Relaxed structures: Fm-3m SrO(100) on Pmc21 ScAlN2(110) [wurtzite (10-10)]

8 cells of SrO(100) on 3 of ScAlN2(110), with [001] along [001]; the film is strained by −1.2% and −4.2% in the plane and +1.7% along its normal. The learned potential PET-MAD placed the film on the substrate, for up to three pairs of terminations. DFT then relaxed up to 6 Å on each side of the interface, with the rest of the substrate held and the rest of the film rigid, and the same atoms of each slab alone.

The interface (42 Al, 84 N, 56 O, 42 Sc and 56 Sr atoms), relaxed in r2SCAN+rVV10:
280
Lattice="4.9339 0 0 0 20.3531 0 0 0 50.4" pbc="T T F"
Sc 2.516 4.677 6.78
Sc 2.516 11.462 6.78
Sc 2.516 18.246 6.78
N 4.404 1.122 6.897
N 4.497 4.73 6.939
N 4.404 7.907 6.897
N 4.497 11.514 6.939
N 4.404 14.691 6.897
N 4.497 18.299 6.939
Al 2.668 1.223 7.261
Al 2.668 8.007 7.261
Al 2.668 14.791 7.261
Al 0.035 6.357 7.746
N 1.935 6.409 7.713
Al 0.035 13.141 7.746
N 1.935 13.193 7.713
Al 0.035 19.926 7.746
N 1.935 19.978 7.713
Sc 4.923 2.88 7.77
Sc 4.923 9.665 7.77
Sc 4.923 16.449 7.77
N 2.164 2.896 7.874
N 2.164 9.681 7.874
N 2.164 16.465 7.874
Sc 2.455 6.294 9.74
N 4.607 6.376 9.708
Sc 2.455 13.078 9.74
N 4.607 13.16 9.708
Sc 2.455 19.862 9.74
N 4.607 19.945 9.708
N 4.436 2.753 9.798
Al 2.566 2.873 9.792
N 4.436 9.538 9.798
Al 2.566 9.657 9.792
N 4.436 16.322 9.798
Al 2.566 16.442 9.792
N 1.969 1.298 10.602
N 1.969 8.082 10.602
N 1.969 14.866 10.602
Al 0.078 1.21 10.672
Sc 4.924 4.517 10.715
Al 0.078 7.995 10.672
Sc 4.924 11.301 10.715
Al 0.078 14.779 10.672
Sc 4.924 18.085 10.715
N 2.157 4.477 10.759
N 2.157 11.261 10.759
N 2.157 18.046 10.759
Sc 2.464 1.184 12.6
N 4.626 1.225 12.576
Al 2.559 4.495 12.645
Sc 2.464 7.968 12.6
N 4.626 8.01 12.576
Al 2.559 11.279 12.645
Sc 2.464 14.752 12.6
N 4.626 14.794 12.576
Al 2.559 18.064 12.645
N 4.437 4.391 12.703
N 4.437 11.176 12.703
N 4.437 17.96 12.703
N 1.97 2.951 13.512
N 1.97 9.735 13.512
N 1.97 16.519 13.512
Al 0.092 2.847 13.57
N 2.159 6.117 13.639
Sc 4.931 6.158 13.616
Al 0.092 9.631 13.57
N 2.159 12.901 13.639
Sc 4.931 12.943 13.616
Al 0.092 16.416 13.57
N 2.159 19.685 13.639
Sc 4.931 19.727 13.616
Sc 2.464 2.81 15.496
N 4.626 2.852 15.473
Al 2.559 6.121 15.541
Sc 2.464 9.594 15.496
N 4.626 9.636 15.473
Al 2.559 12.906 15.541
Sc 2.464 16.379 15.496
N 4.626 16.42 15.473
Al 2.559 19.69 15.541
N 4.437 6.018 15.6
N 4.437 12.802 15.6
N 4.437 19.587 15.6
N 1.97 4.577 16.409
N 1.97 11.361 16.409
N 1.97 18.146 16.409
N 2.159 0.959 16.536
Sc 4.931 1 16.512
Al 0.092 4.473 16.467
N 2.159 7.743 16.536
Sc 4.931 7.785 16.512
Al 0.092 11.258 16.467
N 2.159 14.527 16.536
Sc 4.931 14.569 16.512
Al 0.092 18.042 16.467
Al 2.559 0.963 18.438
Sc 2.464 4.436 18.392
N 4.626 4.478 18.369
Al 2.559 7.748 18.438
Sc 2.464 11.221 18.392
N 4.626 11.263 18.369
Al 2.559 14.532 18.438
Sc 2.464 18.005 18.392
N 4.626 18.047 18.369
N 4.437 0.86 18.496
N 4.437 7.644 18.496
N 4.437 14.429 18.496
N 1.97 6.203 19.305
N 1.97 12.988 19.305
N 1.97 19.772 19.305
N 2.159 2.585 19.432
Sc 4.931 2.627 19.409
Al 0.092 6.1 19.363
N 2.159 9.37 19.432
Sc 4.931 9.411 19.409
Al 0.092 12.884 19.363
N 2.159 16.154 19.432
Sc 4.931 16.195 19.409
Al 0.092 19.669 19.363
N 4.62 19.626 21.239
Al 2.554 2.61 21.312
Sc 2.449 6.052 21.304
N 4.618 6.086 21.251
Al 2.551 9.345 21.31
Sc 2.449 12.926 21.304
N 4.611 12.967 21.257
Sc 2.462 19.583 21.287
N 4.444 2.543 21.388
N 4.439 9.241 21.384
N 4.452 16.11 21.437
Al 2.559 16.192 21.385
Al 0.106 0.909 22.098
N 1.965 1.043 22.087
Sc 4.918 11.104 22.13
Al 0.101 7.683 22.208
N 1.976 7.811 22.23
N 2.117 10.985 22.175
Sc 4.911 4.302 22.313
Al 0.091 14.566 22.347
N 1.972 14.653 22.262
N 2.138 4.203 22.351
N 2.163 17.796 22.388
Sc 4.929 17.843 22.447
N 4.612 0.931 23.942
Sc 2.493 0.929 24.064
N 4.63 7.671 24.142
N 4.379 10.909 24.076
Al 2.507 11.005 24.057
Al 2.523 4.197 24.32
Sc 2.476 7.679 24.26
Sc 2.439 14.509 24.295
N 4.632 14.514 24.288
N 4.413 4.13 24.369
Al 2.546 17.854 24.361
Al 0.226 9.379 24.54
N 4.448 17.813 24.507
Al 0.226 2.511 24.621
N 2.073 12.544 24.991
N 1.926 2.605 25.144
N 2.11 5.836 25.15
N 1.925 9.508 25.068
N 2.093 19.572 25.075
Sc 0.023 12.526 25.189
N 1.98 16.292 25.183
Sc 0.045 19.72 25.244
Sc 0.052 5.901 25.331
Al 0.13 16.178 25.258
O 4.827 0.396 27.14
O 4.821 11.579 27.113
O 4.786 16.09 27.118
Sr 2.366 11.207 27.249
Sr 2.379 0.686 27.411
O 4.875 5.948 27.389
Sr 2.373 16.153 27.598
Sr 0.007 3.297 27.796
Sr 2.431 5.896 27.787
Sr 4.93 8.557 27.819
O 2.472 8.448 28.091
Sr 4.84 13.772 28.089
Sr 4.849 18.467 28.057
O 2.487 3.333 28.151
O 2.375 13.692 28.181
O 2.391 18.601 28.23
O 4.906 3.372 30.422
O 4.901 8.503 30.383
Sr 2.434 3.35 30.516
O 2.417 5.934 30.547
Sr 2.43 8.515 30.483
Sr 4.873 0.833 30.597
Sr 4.887 5.93 30.565
Sr 4.872 11.042 30.597
Sr 2.396 13.556 30.568
O 4.863 13.594 30.58
O 4.867 18.623 30.56
Sr 2.4 18.663 30.594
O 2.405 0.828 30.659
O 2.404 11.033 30.671
O 2.397 16.111 30.653
Sr 4.866 16.111 30.718
Sr 2.411 0.845 33.182
O 4.878 0.845 33.182
O 2.411 3.39 33.182
Sr 4.878 3.39 33.182
Sr 2.411 5.934 33.182
O 4.878 5.934 33.182
O 2.411 8.478 33.182
Sr 4.878 8.478 33.182
Sr 2.411 11.022 33.182
O 4.878 11.022 33.182
O 2.411 13.566 33.182
Sr 4.878 13.566 33.182
Sr 2.411 16.11 33.182
O 4.878 16.11 33.182
O 2.411 18.654 33.182
Sr 4.878 18.654 33.182
O 2.411 0.845 35.799
Sr 4.878 0.845 35.799
Sr 2.411 3.39 35.799
O 4.878 3.39 35.799
O 2.411 5.934 35.799
Sr 4.878 5.934 35.799
Sr 2.411 8.478 35.799
O 4.878 8.478 35.799
O 2.411 11.022 35.799
Sr 4.878 11.022 35.799
Sr 2.411 13.566 35.799
O 4.878 13.566 35.799
O 2.411 16.11 35.799
Sr 4.878 16.11 35.799
Sr 2.411 18.654 35.799
O 4.878 18.654 35.799
Sr 2.411 0.845 38.416
O 4.878 0.845 38.416
O 2.411 3.39 38.416
Sr 4.878 3.39 38.416
Sr 2.411 5.934 38.416
O 4.878 5.934 38.416
O 2.411 8.478 38.416
Sr 4.878 8.478 38.416
Sr 2.411 11.022 38.416
O 4.878 11.022 38.416
O 2.411 13.566 38.416
Sr 4.878 13.566 38.416
Sr 2.411 16.11 38.416
O 4.878 16.11 38.416
O 2.411 18.654 38.416
Sr 4.878 18.654 38.416
O 2.41 0.844 41.027
Sr 4.877 0.846 41.033
Sr 2.41 3.39 41.033
O 4.877 3.388 41.027
O 2.41 5.932 41.027
Sr 4.877 5.934 41.033
Sr 2.41 8.478 41.033
O 4.877 8.476 41.027
O 2.41 11.021 41.027
Sr 4.877 11.022 41.033
Sr 2.41 13.566 41.033
O 4.877 13.565 41.027
O 2.41 16.109 41.027
Sr 4.877 16.11 41.033
Sr 2.41 18.655 41.033
O 4.877 18.653 41.027
O 4.877 0.838 43.545
O 2.41 3.382 43.545
O 4.877 5.927 43.545
O 2.41 8.471 43.545
O 4.877 11.015 43.545
O 2.41 13.559 43.545
O 4.877 16.103 43.545
O 2.41 18.647 43.545
Sr 2.41 0.843 43.633
Sr 4.877 3.387 43.633
Sr 2.41 5.931 43.633
Sr 4.877 8.475 43.633
Sr 2.41 11.019 43.633
Sr 4.877 13.563 43.633
Sr 2.41 16.107 43.633
Sr 4.877 18.651 43.633

The strained slab of Fm-3m SrO(100) alone (56 O and 56 Sr atoms), relaxed in r2SCAN+rVV10:
112
Lattice="4.9339 0 0 0 20.3531 0 0 0 28.8" pbc="T T F"
Sr 2.414 0.845 6.59
Sr 4.881 3.389 6.589
Sr 2.414 5.933 6.59
Sr 4.881 8.477 6.589
Sr 2.414 11.022 6.589
Sr 4.881 13.566 6.59
Sr 2.414 16.11 6.589
Sr 4.881 18.654 6.59
O 4.881 0.844 6.657
O 2.414 3.388 6.657
O 4.881 5.932 6.657
O 2.414 8.476 6.657
O 4.881 11.02 6.657
O 2.414 13.565 6.657
O 4.881 16.109 6.657
O 2.414 18.653 6.657
O 2.414 0.846 9.15
Sr 4.881 0.846 9.179
Sr 2.414 3.39 9.179
O 4.881 3.39 9.15
O 2.414 5.934 9.15
Sr 4.881 5.934 9.179
Sr 2.414 8.478 9.179
O 4.881 8.478 9.15
O 2.414 11.022 9.15
Sr 4.881 11.022 9.178
Sr 2.414 13.567 9.179
O 4.881 13.566 9.15
O 2.414 16.11 9.15
Sr 4.881 16.111 9.179
Sr 2.414 18.655 9.179
O 4.881 18.655 9.15
Sr 2.415 0.847 11.784
O 4.881 0.847 11.784
O 2.415 3.391 11.784
Sr 4.881 3.391 11.784
Sr 2.415 5.935 11.784
O 4.881 5.935 11.784
O 2.415 8.479 11.784
Sr 4.881 8.479 11.784
Sr 2.415 11.024 11.784
O 4.881 11.024 11.784
O 2.415 13.568 11.784
Sr 4.881 13.568 11.784
Sr 2.415 16.112 11.784
O 4.881 16.112 11.784
O 2.415 18.656 11.784
Sr 4.881 18.656 11.784
O 2.415 0.847 14.402
Sr 4.881 0.847 14.402
Sr 2.415 3.391 14.402
O 4.881 3.391 14.402
O 2.415 5.935 14.402
Sr 4.881 5.935 14.402
Sr 2.415 8.479 14.402
O 4.881 8.479 14.402
O 2.415 11.024 14.402
Sr 4.881 11.024 14.402
Sr 2.415 13.568 14.402
O 4.881 13.568 14.402
O 2.415 16.112 14.402
Sr 4.881 16.112 14.402
Sr 2.415 18.656 14.402
O 4.881 18.656 14.402
Sr 2.415 0.847 17.019
O 4.881 0.847 17.019
O 2.415 3.391 17.019
Sr 4.881 3.391 17.019
Sr 2.415 5.935 17.019
O 4.881 5.935 17.019
O 2.415 8.479 17.019
Sr 4.881 8.479 17.019
Sr 2.415 11.024 17.019
O 4.881 11.024 17.019
O 2.415 13.568 17.019
Sr 4.881 13.568 17.019
Sr 2.415 16.112 17.019
O 4.881 16.112 17.019
O 2.415 18.656 17.019
Sr 4.881 18.656 17.019
O 2.414 0.846 19.629
Sr 4.881 0.847 19.636
Sr 2.414 3.391 19.636
O 4.881 3.39 19.629
O 2.414 5.934 19.629
Sr 4.881 5.936 19.636
Sr 2.414 8.48 19.636
O 4.881 8.478 19.629
O 2.414 11.022 19.629
Sr 4.881 11.024 19.636
Sr 2.414 13.568 19.636
O 4.881 13.566 19.629
O 2.414 16.11 19.629
Sr 4.881 16.112 19.636
Sr 2.414 18.656 19.636
O 4.881 18.654 19.629
O 4.88 0.84 22.147
O 2.413 3.384 22.147
O 4.88 5.928 22.147
O 2.413 8.472 22.147
O 4.88 11.016 22.147
O 2.413 13.56 22.147
O 4.88 16.105 22.147
O 2.413 18.649 22.147
Sr 2.414 0.844 22.235
Sr 4.881 3.388 22.235
Sr 2.414 5.932 22.235
Sr 4.881 8.476 22.235
Sr 2.414 11.021 22.235
Sr 4.881 13.565 22.235
Sr 2.414 16.109 22.235
Sr 4.881 18.653 22.235
